Relaxed surfaces of Hf3Ti3C2N3 (Cm)

Miller indices refer to the conventional cell with roughly a = 5.4 Å, b = 9.4 Å, c = 5.4 Å, beta = 109.5°. A slab's termination, or an adsorbate's site, needn't be the most stable one. Unless it was free, the lattice is the bulk crystal's, which may come from another functional.

A (131) slab (10 C, 15 Hf, 15 N and 15 Ti atoms), relaxed in r2SCAN with the first 11 atoms held:
55
Lattice="7.0062 0 0 2.8144 8.4469 0 0 0 24.0468" pbc="T T F"
Ti 5.674 2.698 11.934
N 6.232 4.868 11.939
Hf 6.998 7.028 11.936
N 4.815 7.711 11.931
C 4.899 0.704 12.018
Hf 2.708 1.302 11.958
N 7.61 2.059 11.958
Hf 8.332 4.234 12.003
Ti 4.187 5.768 11.95
C 2.112 6.332 12.01
Ti 9.714 8.387 12.115
N 4.84 0.672 7.526
C 7.715 2.133 7.47
N 9.021 6.264 7.468
C 4.955 7.736 7.479
Hf 2.825 8.435 7.534
Hf 5.555 2.699 7.596
N 3.423 3.494 7.551
Hf 4.101 5.673 7.585
Ti 2.693 1.345 7.713
Ti 1.484 4.103 7.673
Ti 7.04 7.196 7.712
N 2.731 1.35 9.731
Hf 3.489 3.516 9.748
N 8.336 4.19 9.715
N 6.926 7.009 9.75
Ti 4.939 7.652 9.745
Hf 4.84 0.719 9.806
Ti 7.695 2.205 9.777
C 5.629 2.806 9.773
C 4.218 5.64 9.763
Hf 9.047 6.259 9.763
Ti 6.21 4.864 9.889
Ti 4.862 0.816 14.143
Ti 2.175 6.22 14.125
C 2.793 1.399 14.224
Hf 7.684 2.1 14.162
N 5.498 2.782 14.199
C 8.394 4.23 14.23
Hf 6.205 4.842 14.159
N 4.102 5.572 14.187
Hf 4.857 7.73 14.198
N 9.727 8.377 14.179
Ti 3.413 3.453 14.304
Ti 2.903 1.258 16.279
Ti 8.381 4.393 16.268
Ti 6.905 7.001 16.319
Hf 9.662 8.298 16.303
N 4.81 0.647 16.425
Hf 5.461 2.806 16.374
N 3.41 3.451 16.417
Hf 4.205 5.618 16.359
N 8.999 6.294 16.361
C 6.325 4.882 16.517
C 4.87 7.76 16.519

A (10-1) slab (10 C, 15 Hf, 15 N and 15 Ti atoms), relaxed in r2SCAN with the first 11 atoms held:
55
Lattice="6.2659 0 0 0 9.4017 0 0 0 24.156" pbc="T T F"
Hf 6.169 0 11.952
N 4.589 1.581 12.001
Ti 3.13 3.006 11.992
N 4.564 4.701 12.021
Ti 3.13 6.396 11.992
N 4.589 7.821 12.001
C 1.549 1.561 12.08
Hf 6.185 3.086 12.067
Hf 6.185 6.315 12.067
C 1.549 7.841 12.08
Ti 3.024 0 12.204
C 4.711 1.59 7.513
C 4.711 7.811 7.513
Hf 3.109 0 7.601
N 1.473 1.599 7.56
Hf 3.046 3.07 7.646
N 1.429 4.701 7.566
Hf 3.046 6.332 7.646
N 1.473 7.802 7.56
Ti 0.011 2.995 7.735
Ti 0.011 6.407 7.735
Ti 6.169 0 7.782
N 6.135 0 9.817
Ti 4.678 1.655 9.806
C 3.127 3.13 9.826
N 6.169 3.105 9.778
Hf 1.492 4.701 9.768
C 3.127 6.272 9.826
N 6.169 6.297 9.778
Ti 4.678 7.746 9.806
Hf 1.51 1.59 9.85
Hf 1.51 7.812 9.85
Ti 4.591 4.701 9.967
N 2.981 0 14.25
Ti 1.553 1.67 14.206
Hf 4.599 4.701 14.188
Ti 1.553 7.732 14.206
Hf 4.618 1.584 14.274
N 3.012 3.119 14.269
C 6.237 3.127 14.303
N 3.012 6.283 14.269
C 6.237 6.275 14.303
Hf 4.618 7.818 14.274
Ti 1.448 4.701 14.385
Ti 0.01 2.977 16.346
Ti 0.01 6.425 16.346
Hf 3.039 0 16.396
Ti 6.145 0 16.413
Hf 2.985 3.079 16.442
Hf 2.985 6.323 16.442
N 1.445 1.578 16.477
N 1.43 4.701 16.509
N 1.445 7.824 16.477
C 4.666 1.603 16.608
C 4.666 7.799 16.608

A (021) slab (6 C, 9 Hf, 9 N and 9 Ti atoms), relaxed in r2SCAN with the first 11 atoms held:
33
Lattice="5.4497 0 0 0.8894 6.9495 0 0 0 24.6945" pbc="T T F"
Hf 1.794 1.101 10.962
N 1.817 6.044 11.164
Ti 0.748 4.12 11.543
C 5.448 2.123 11.829
Hf 4.518 0.105 12.046
N 4.511 4.968 12.322
Ti 3.707 2.946 12.767
C 2.723 1.055 12.992
Hf 2.768 5.904 13.182
N 1.817 3.905 13.492
Ti 0.982 2.06 13.732
Hf 4.385 4.212 7.535
N 3.497 2.348 7.781
Ti 2.664 0.41 8.266
C 2.74 5.309 8.305
Hf 1.768 3.28 8.586
N 0.963 1.171 8.894
Ti 1.057 6.13 9.255
C 5.395 4.241 9.465
Hf 4.631 2.111 9.681
N 3.648 0.141 10.028
Ti 3.708 5.214 10.313
Hf 5.408 4.861 14.37
N 4.539 2.849 14.664
Ti 3.419 0.948 15.031
C 3.618 5.897 15.326
Hf 2.647 3.877 15.581
N 1.725 1.806 15.763
Ti 1.755 6.757 15.957
C 0.875 4.803 16.494
Hf 5.425 2.623 16.556
N 4.664 0.655 16.792
Ti 4.759 5.854 17.039
